Relaxed structures from a DFT study of SiMe2(NMe2)2 adsorbed on amorphous SiO2 with 2.1 OSiMe3 and 2.1 OH per nm²

They can include metastable forms and reference structures, such as a clean host or a free molecule. Learned potentials proposed many of the starting structures, and made any amorphous part.

A slab (C15H54N2O60Si33), relaxed in r2SCAN+rVV10 with the first 34 atoms held:
164
Lattice="12.0481 0 0 -0.1842 12.0409 0 0 0 35" pbc="T T F"
H 6.495 8.504 5
H 1.397 2.37 5.221
H 5.891 4.253 5.189
H 11.44 11.547 5.236
O 0.269 11.591 5.618
O 0.771 2.226 5.933
O 8.161 3.645 6.092
H 10.633 4.226 6.212
Si 6.606 3.958 6.436
Si 6.571 8.685 6.449
Si 0.771 0.764 6.654
O 7.192 10.182 6.744
H 2.94 4.14 6.884
Si 9.444 3.98 7.027
O 5.941 2.668 7.147
O 7.549 7.546 7.092
O 5.076 8.57 7.086
O 2.237 0.405 7.21
O 6.488 5.182 7.481
O 9.145 0.083 7.704
O 11.695 0.874 7.784
O 9.067 5.368 7.81
O 3.884 10.753 7.875
O 9.703 2.679 7.951
Si 7.654 6.183 7.968
Si 7.948 10.878 8
Si 3.326 0.06 8.346
Si 10.2 1.178 8.301
Si 4.285 9.267 8.312
O 8.806 9.659 8.647
O 2.967 8.441 8.835
O 6.863 11.426 9.101
O 5.329 9.28 9.562
O 2.308 11.819 9.685
Si 3.016 4.298 8.33
O 3.03 5.894 8.454
O 4.471 1.162 8.661
Si 5.362 2.513 8.659
O 4.381 3.741 8.992
O 1.803 3.607 9.157
O 7.33 6.418 9.537
Si 2.855 7.018 9.571
O 6.55 2.622 9.766
O 10.341 1.095 9.909
Si 9.207 9.479 10.214
O 1.407 6.769 10.265
O 10.68 10.035 10.512
O 11.744 3.259 10.57
O 4.137 7.03 10.579
Si 1.311 3.318 10.676
O 9.026 7.959 10.702
Si 7.108 11.47 10.714
O 9.051 3.168 10.783
Si 10.462 2.352 10.939
Si 4.977 8.396 10.911
Si 7.608 2.44 10.976
Si 7.683 7.083 10.961
Si 1.998 0.294 11.126
O 7.922 0.861 11.078
O 8.187 10.356 11.094
O 1.982 1.927 11.216
O 0.311 11.841 11.375
O 6.424 7.987 11.486
O 1.712 4.575 11.651
Si 1.177 6.12 11.742
O 5.877 11.248 11.741
Si 11.394 10.638 11.83
O 3.999 9.247 11.87
O 7.978 6.048 12.16
O 2.75 11.608 12.233
O 10.723 1.843 12.444
O 11.722 6.124 12.356
O 0.221 9.39 12.378
O 7.065 2.83 12.454
O 1.955 7.204 12.685
Si 3.368 10.281 12.939
O 10.349 11.297 12.905
Si 1.161 8.483 13.342
Si 5.947 11.26 13.389
Si 10.242 0.75 13.536
H 4.764 4.382 13.519
H 4.12 2.739 13.641
Si 8.283 6.436 13.726
Si 7.283 1.924 13.798
O 9.758 7.12 13.801
O 6.178 0.759 13.869
O 8.708 1.165 13.874
Si 11.259 6.559 13.876
H 7.137 8.382 13.945
O 2.295 9.497 13.87
O 7.12 10.318 13.942
O 4.516 10.757 13.946
H 1.993 0.718 14.042
C 4.327 3.651 14.206
O 7.197 7.483 14.316
O 0.157 7.798 14.407
H 3.369 4.053 14.547
H 1.472 2.306 14.589
H 7.786 4.389 14.729
O 8.384 5.151 14.67
O 11.009 0.864 14.937
C 1.732 1.299 14.927
O 11.461 5.329 14.883
H 7.259 10.263 14.979
O 6.978 2.907 15.052
H -0.106 10.173 15.185
H 2.632 1.365 15.54
H 9.544 10.566 15.64
Si 5.461 3.364 15.65
H 5.216 8.292 15.747
Si 0.311 0.524 15.834
H 9.169 8.875 15.947
H 5.98 5.775 15.959
C 0.32 10.722 16.025
H 8.217 0.233 16.098
H 1.372 10.441 16.105
H 4.748 1.073 16.303
H 4.55 9.816 16.304
C 9.071 9.882 16.349
H 1.527 3.691 16.387
H 10.207 3.106 16.482
Si 11.571 5.182 16.533
N 7.657 10.238 16.494
C 5.721 4.932 16.603
H 1.961 5.393 16.559
C 5.03 8.895 16.639
C 4.878 2.03 16.811
C 7.52 11.66 16.841
C 1.266 4.619 16.898
H 7.804 7.099 16.903
H 11.859 10.371 16.925
H 6.466 11.942 16.853
H 9.271 4.517 16.961
H 10.378 7.293 17.018
C 10.233 4.016 17.085
H 4.804 5.191 17.141
H 0.074 7.542 17.094
H 3.924 2.312 17.264
H 6.519 4.815 17.339
C 11.319 6.845 17.34
H 4.326 8.353 17.277
H 9.621 9.945 17.298
Si 6.634 9.183 17.524
C 0.103 1.207 17.553
H 5.6 1.897 17.621
H 0.138 2.291 17.614
C 7.585 7.617 17.839
H 7.946 11.89 17.826
H 11.202 0.873 17.983
H 1.429 4.473 17.969
H 10.344 3.731 18.134
H 0.906 0.808 18.181
H 11.276 6.734 18.427
H 8.529 7.791 18.357
H 6.981 6.95 18.458
H 4.398 10.661 18.5
N 6.297 9.943 19.036
C 5.157 10.802 19.27
H 5.436 11.867 19.277
H 8.171 9.459 19.856
C 7.315 10.104 20.053
H 7.681 11.141 20.112
H 4.697 10.58 20.241
H 6.922 9.843 21.044

A slab (C15H54N2O60Si33), relaxed in r2SCAN+rVV10 with the first 34 atoms held:
164
Lattice="12.0481 0 0 -0.1842 12.0409 0 0 0 35" pbc="T T F"
H 6.495 8.504 5
H 1.397 2.37 5.221
H 5.891 4.253 5.189
H 11.44 11.547 5.236
O 0.269 11.591 5.618
O 0.771 2.226 5.933
O 8.161 3.645 6.092
H 10.633 4.226 6.212
Si 6.606 3.958 6.436
Si 6.571 8.685 6.449
Si 0.771 0.764 6.654
O 7.192 10.182 6.744
H 2.94 4.14 6.884
Si 9.444 3.98 7.027
O 5.941 2.668 7.147
O 7.549 7.546 7.092
O 5.076 8.57 7.086
O 2.237 0.405 7.21
O 6.488 5.182 7.481
O 9.145 0.083 7.704
O 11.695 0.874 7.784
O 9.067 5.368 7.81
O 3.884 10.753 7.875
O 9.703 2.679 7.951
Si 7.654 6.183 7.968
Si 7.948 10.878 8
Si 3.326 0.06 8.346
Si 10.2 1.178 8.301
Si 4.285 9.267 8.312
O 8.806 9.659 8.647
O 2.967 8.441 8.835
O 6.863 11.426 9.101
O 5.329 9.28 9.562
O 2.308 11.819 9.685
Si 3.012 4.3 8.329
O 3.026 5.896 8.46
O 4.472 1.162 8.659
Si 5.363 2.515 8.668
O 4.375 3.742 8.988
O 1.793 3.618 9.155
O 7.325 6.45 9.528
Si 2.859 7.022 9.573
O 6.519 2.624 9.813
O 10.332 1.092 9.904
Si 9.178 9.462 10.219
O 1.416 6.796 10.278
O 11.717 3.275 10.546
O 10.66 10.01 10.468
O 4.136 7.033 10.587
Si 1.283 3.325 10.667
Si 7.091 11.491 10.7
O 9.029 3.161 10.761
O 8.996 7.959 10.764
Si 10.443 2.359 10.925
Si 4.972 8.402 10.915
Si 7.592 2.446 11.021
Si 7.66 7.052 10.99
Si 1.99 0.306 11.122
O 7.918 0.863 11.08
O 8.161 10.358 11.109
O 1.958 1.938 11.207
O 0.298 11.843 11.312
O 6.408 7.973 11.512
O 1.673 4.582 11.651
Si 1.155 6.129 11.736
O 5.82 11.283 11.677
Si 11.418 10.616 11.755
O 3.968 9.256 11.857
O 7.912 5.923 12.096
O 11.676 6.184 12.287
O 0.288 9.38 12.251
O 2.715 11.627 12.26
O 10.754 1.81 12.404
O 7.104 2.807 12.527
O 1.918 7.176 12.741
Si 3.344 10.291 12.936
O 10.371 11.224 12.853
Si 1.125 8.495 13.313
H 7.884 10.217 13.279
Si 5.924 11.297 13.323
Si 10.311 0.693 13.479
O 9.314 4.207 13.499
H 5.119 6.776 13.524
Si 8.519 5.636 13.587
O 6.205 0.764 13.833
O 8.76 0.99 13.812
Si 7.392 1.873 13.848
Si 11.24 6.552 13.831
O 7.114 10.334 13.848
O 9.655 6.806 13.876
O 2.257 9.506 13.87
O 4.533 10.737 13.922
H 10.08 4.12 14.076
H 5.751 8.271 14.231
O 0.012 7.89 14.329
H 4.016 7.886 14.35
C 5.026 7.468 14.366
O 11.207 0.838 14.805
O 11.67 5.321 14.781
O 7.463 5.585 14.758
H 4.469 4.961 14.891
H 6.657 6.096 15.112
O 7.246 2.636 15.247
H 10.587 9.771 15.343
H 4.249 2.778 15.482
N 5.287 6.746 15.614
H 1.395 11.022 15.554
C 4.342 5.642 15.739
H 3.299 5.992 15.728
H 4.343 1.054 15.815
H 0.788 2.796 15.893
H 7.254 9.142 15.894
H 9.19 10.682 15.923
H 2.054 4.013 16.01
C 10.241 10.454 16.122
C 4.573 2.043 16.219
H 4.277 9.762 16.2
Si 11.259 12.01 16.207
H 1.796 0.537 16.358
Si 11.893 5.011 16.402
C 1.028 11.654 16.364
H 6.681 11.786 16.407
H 9.822 3.646 16.527
C 1.123 3.666 16.462
Si 6.396 2.178 16.603
H 4.518 5.085 16.658
H 8.008 7.8 16.741
H 1.361 6.931 16.806
C 7.223 8.556 16.815
H 9.512 5.316 16.969
Si 5.546 7.793 17.025
H 3.193 8.649 17.019
H 3.971 2.187 17.121
C 10.234 4.5 17.07
C 4.195 9.085 17.053
H 10.281 9.917 17.074
C 6.97 0.499 17.192
H 11.746 7.359 17.188
C 0.438 6.558 17.255
H 1.238 11.135 17.303
H 8.008 0.49 17.526
H 9.9 1.452 17.464
H 1.349 3.345 17.482
H 6.542 4.476 17.511
C 10.883 1.015 17.646
H 7.465 9.232 17.64
H 11.575 1.834 17.844
C 6.745 3.471 17.89
H 6.35 0.176 18.034
H 4.26 9.685 17.965
H 10.289 4.226 18.127
H 7.793 3.443 18.197
H 0.63 6.364 18.314
H 3.415 6.584 18.355
N 5.501 6.84 18.456
H 10.816 0.406 18.551
H 6.13 3.31 18.78
H 7.553 6.948 18.884
C 4.246 6.415 19.041
H 4.266 5.343 19.281
C 6.615 6.678 19.367
H 6.7 5.636 19.696
H 4.024 6.957 19.972
H 6.499 7.302 20.265

A slab (C15H54N2O60Si33), relaxed in r2SCAN+rVV10 with the first 34 atoms held:
164
Lattice="12.0481 0 0 -0.1842 12.0409 0 0 0 35" pbc="T T F"
H 6.495 8.504 5
H 1.397 2.37 5.221
H 5.891 4.253 5.189
H 11.44 11.547 5.236
O 0.269 11.591 5.618
O 0.771 2.226 5.933
O 8.161 3.645 6.092
H 10.633 4.226 6.212
Si 6.606 3.958 6.436
Si 6.571 8.685 6.449
Si 0.771 0.764 6.654
O 7.192 10.182 6.744
H 2.94 4.14 6.884
Si 9.444 3.98 7.027
O 5.941 2.668 7.147
O 7.549 7.546 7.092
O 5.076 8.57 7.086
O 2.237 0.405 7.21
O 6.488 5.182 7.481
O 9.145 0.083 7.704
O 11.695 0.874 7.784
O 9.067 5.368 7.81
O 3.884 10.753 7.875
O 9.703 2.679 7.951
Si 7.654 6.183 7.968
Si 7.948 10.878 8
Si 3.326 0.06 8.346
Si 10.2 1.178 8.301
Si 4.285 9.267 8.312
O 8.806 9.659 8.647
O 2.967 8.441 8.835
O 6.863 11.426 9.101
O 5.329 9.28 9.562
O 2.308 11.819 9.685
Si 3.012 4.299 8.332
O 3.008 5.894 8.464
O 4.472 1.163 8.66
Si 5.364 2.515 8.668
O 4.383 3.746 8.988
O 1.802 3.604 9.161
O 7.315 6.451 9.523
Si 2.849 7.021 9.58
O 6.532 2.612 9.806
O 10.34 1.099 9.905
Si 9.207 9.476 10.209
O 1.414 6.788 10.302
O 10.683 10.036 10.463
O 11.738 3.265 10.569
O 4.142 7.026 10.576
Si 1.306 3.322 10.682
O 9.016 7.968 10.722
Si 7.102 11.475 10.701
O 9.038 3.163 10.801
Si 10.457 2.355 10.936
Si 4.969 8.396 10.912
Si 7.603 2.423 11.013
Si 7.671 7.083 10.96
Si 2.02 0.303 11.137
O 7.943 0.845 11.069
O 8.178 10.35 11.106
O 1.987 1.934 11.218
O 0.332 11.84 11.363
O 6.414 7.984 11.51
O 1.706 4.579 11.657
O 5.851 11.261 11.702
Si 1.178 6.123 11.773
O 3.962 9.246 11.849
Si 11.427 10.617 11.774
O 7.978 5.988 12.087
O 0.269 9.365 12.273
O 2.779 11.637 12.26
O 10.731 1.82 12.425
O 11.72 6.131 12.379
O 7.087 2.737 12.52
O 1.949 7.197 12.739
O 10.349 11.237 12.839
Si 3.361 10.279 12.942
H 7.912 10.138 13.212
Si 1.147 8.501 13.33
Si 5.96 11.194 13.349
Si 10.311 0.694 13.498
Si 8.337 6.136 13.677
Si 7.353 1.807 13.845
O 9.7 7.025 13.802
O 7.154 10.197 13.809
O 6.231 0.653 13.906
O 8.764 1.014 13.875
H 4.305 3.061 13.893
Si 11.246 6.582 13.894
O 2.256 9.539 13.874
O 4.569 10.643 13.939
H 5.05 4.663 13.992
O 8.687 4.705 14.297
H 6.933 7.783 14.364
O 0.074 7.893 14.371
O 7.129 6.847 14.486
C 4.582 3.868 14.578
H 8.041 4.117 14.721
O 11.208 0.798 14.818
O 11.54 5.412 14.939
H 4.335 7.949 14.898
H 3.656 4.271 14.996
O 7.135 2.722 15.156
H 10.941 9.719 15.488
H 9.31 10.385 15.579
H 4.808 6.47 15.719
H 3.13 7.033 15.786
C 4.177 7.353 15.8
Si 5.711 3.237 15.915
H 4.611 1.028 16.125
C 10.284 10.363 16.075
H 0.554 2.984 16.209
H 1.311 11.46 16.174
Si 11.17 0.031 16.3
H 7.225 10.655 16.349
H 3.432 10.428 16.44
H 1.828 4.162 16.524
H 6.816 5.34 16.532
Si 11.642 5.21 16.583
H 8.074 8.278 16.69
C 4.934 1.81 16.815
C 0.828 3.841 16.829
H 9.537 3.908 16.751
H 5.597 11.039 16.909
C 0.692 12 16.894
H 1.307 0.953 17.026
H 9.094 1.181 17.004
H 1.123 7.136 16.998
H 10.136 9.89 17.05
C 6.309 4.545 17.081
H 9.273 5.613 17.099
C 6.493 10.468 17.144
C 9.962 4.778 17.25
H 11.483 7.603 17.18
Si 4.6 8.399 17.29
N 6.191 9.059 17.261
C 3.394 9.823 17.348
C 10.081 1.015 17.445
H 4.053 2.156 17.363
C 0.154 6.803 17.373
H 2.379 9.422 17.423
H 5.622 1.367 17.54
C 7.366 8.257 17.528
H 5.498 5.006 17.646
H 10.514 1.99 17.674
H 7.084 7.22 17.713
H 7.021 4.119 17.794
H 0.768 11.472 17.848
H 0.883 3.512 17.87
H 3.244 5.921 17.853
H 6.917 10.871 18.079
H 3.553 10.484 18.204
H 10.007 4.574 18.323
H 9.939 0.482 18.389
H 7.899 8.623 18.42
H 0.236 6.682 18.456
N 4.515 7.369 18.682
C 3.555 6.299 18.828
H 3.99 5.46 19.389
H 2.649 6.614 19.37
H 5.694 8.673 19.817
C 4.982 7.859 19.963
H 5.487 7.062 20.523
H 4.16 8.233 20.593

A slab (C15H54N2O60Si33), relaxed in r2SCAN+rVV10 with the first 34 atoms held:
164
Lattice="12.0481 0 0 -0.1842 12.0409 0 0 0 35" pbc="T T F"
H 6.495 8.504 5
H 1.397 2.37 5.221
H 5.891 4.253 5.189
H 11.44 11.547 5.236
O 0.269 11.591 5.618
O 0.771 2.226 5.933
O 8.161 3.645 6.092
H 10.633 4.226 6.212
Si 6.606 3.958 6.436
Si 6.571 8.685 6.449
Si 0.771 0.764 6.654
O 7.192 10.182 6.744
H 2.94 4.14 6.884
Si 9.444 3.98 7.027
O 5.941 2.668 7.147
O 7.549 7.546 7.092
O 5.076 8.57 7.086
O 2.237 0.405 7.21
O 6.488 5.182 7.481
O 9.145 0.083 7.704
O 11.695 0.874 7.784
O 9.067 5.368 7.81
O 3.884 10.753 7.875
O 9.703 2.679 7.951
Si 7.654 6.183 7.968
Si 7.948 10.878 8
Si 3.326 0.06 8.346
Si 10.2 1.178 8.301
Si 4.285 9.267 8.312
O 8.806 9.659 8.647
O 2.967 8.441 8.835
O 6.863 11.426 9.101
O 5.329 9.28 9.562
O 2.308 11.819 9.685
Si 3.015 4.298 8.331
O 3.019 5.895 8.454
O 4.472 1.163 8.66
Si 5.364 2.514 8.666
O 4.384 3.745 8.989
O 1.806 3.606 9.162
O 7.323 6.434 9.531
Si 2.853 7.018 9.572
O 6.534 2.612 9.801
O 10.338 1.095 9.907
Si 9.207 9.474 10.21
O 1.412 6.782 10.278
O 10.685 10.026 10.473
O 11.737 3.26 10.561
O 4.143 7.022 10.572
Si 1.305 3.321 10.68
O 9.014 7.964 10.718
Si 7.104 11.476 10.701
O 9.04 3.167 10.784
Si 10.456 2.356 10.931
Si 4.968 8.393 10.909
Si 7.605 2.432 11.005
Si 7.67 7.079 10.966
Si 2.015 0.297 11.139
O 7.935 0.851 11.081
O 8.184 10.356 11.102
O 1.982 1.931 11.219
O 0.324 11.838 11.372
O 6.414 7.989 11.497
O 1.693 4.582 11.656
O 5.853 11.258 11.701
Si 1.167 6.13 11.752
O 3.961 9.244 11.842
Si 11.41 10.623 11.788
O 7.97 6.016 12.131
O 11.703 6.165 12.338
O 0.241 9.38 12.327
O 2.769 11.627 12.263
O 10.716 1.837 12.43
O 7.103 2.776 12.51
O 1.946 7.2 12.714
O 10.311 11.257 12.829
Si 3.366 10.272 12.942
Si 1.147 8.491 13.34
Si 5.956 11.217 13.346
H 7.991 10.286 13.352
Si 10.292 0.712 13.503
Si 8.29 6.317 13.714
Si 7.336 1.847 13.842
O 9.721 7.092 13.796
O 7.158 10.236 13.839
O 6.223 0.685 13.876
O 8.754 1.06 13.901
H 4.46 3.98 13.87
Si 11.242 6.579 13.869
O 2.272 9.517 13.875
O 4.575 10.647 13.932
H 7.036 8.169 14.148
O 7.137 7.235 14.378
O 0.105 7.85 14.39
O 8.508 4.968 14.539
H 5.423 5.339 14.473
H 7.868 4.259 14.702
O 11.207 0.783 14.812
C 4.799 4.495 14.774
O 11.502 5.349 14.847
O 7.072 2.788 15.123
H 3.915 4.913 15.265
H 10.701 9.695 15.263
H 4.115 1.462 15.468
H 4.284 7.71 15.559
H 9.188 10.479 15.738
H 1.347 11.102 15.738
H 0.489 2.708 15.772
H 1.882 3.784 15.844
Si 5.683 3.329 15.924
C 10.235 10.333 16.017
Si 11.133 11.949 16.232
C 0.948 3.516 16.345
H 3.313 9.829 16.286
C 4.6 1.881 16.352
Si 11.861 4.986 16.425
H 5.645 7.031 16.446
H 6.968 11.13 16.526
H 1.619 0.573 16.646
C 4.72 7.591 16.561
C 0.892 11.671 16.552
H 1.584 6.711 16.663
H 7.959 7.942 16.723
H 5.168 1.08 16.827
H 9.71 3.83 16.817
H 3.817 2.199 17.046
H 10.237 9.775 16.958
H 7.056 4.964 17.137
C 0.678 6.439 17.211
H 4.013 6.983 17.152
H 0.036 7.323 17.237
N 4.965 8.878 17.169
H 9.494 1.173 17.322
H 1.199 3.136 17.339
C 10.267 4.628 17.311
H 9.632 5.519 17.311
C 3.763 9.679 17.273
C 6.34 4.192 17.429
H 1.044 11.101 17.473
C 10.525 0.918 17.579
C 6.963 11.023 17.614
H 3.985 10.66 17.697
H 11.067 1.848 17.753
C 7.693 8.044 17.777
H 3.005 9.203 17.917
H 5.538 4.674 17.994
H 7.98 11.202 17.967
H 6.326 11.804 18.034
H 6.854 3.493 18.092
H 7.395 7.059 18.147
Si 6.354 9.315 18.078
H 0.966 6.204 18.239
H 8.591 8.335 18.329
H 10.439 4.338 18.351
H 10.506 0.361 18.52
H 4.601 7.776 19.564
N 5.903 9.402 19.752
C 5.196 8.278 20.33
H 7.177 10.982 20.275
C 6.68 10.126 20.734
H 5.872 7.533 20.78
H 4.512 8.616 21.119
H 7.453 9.501 21.212
H 6.033 10.507 21.534
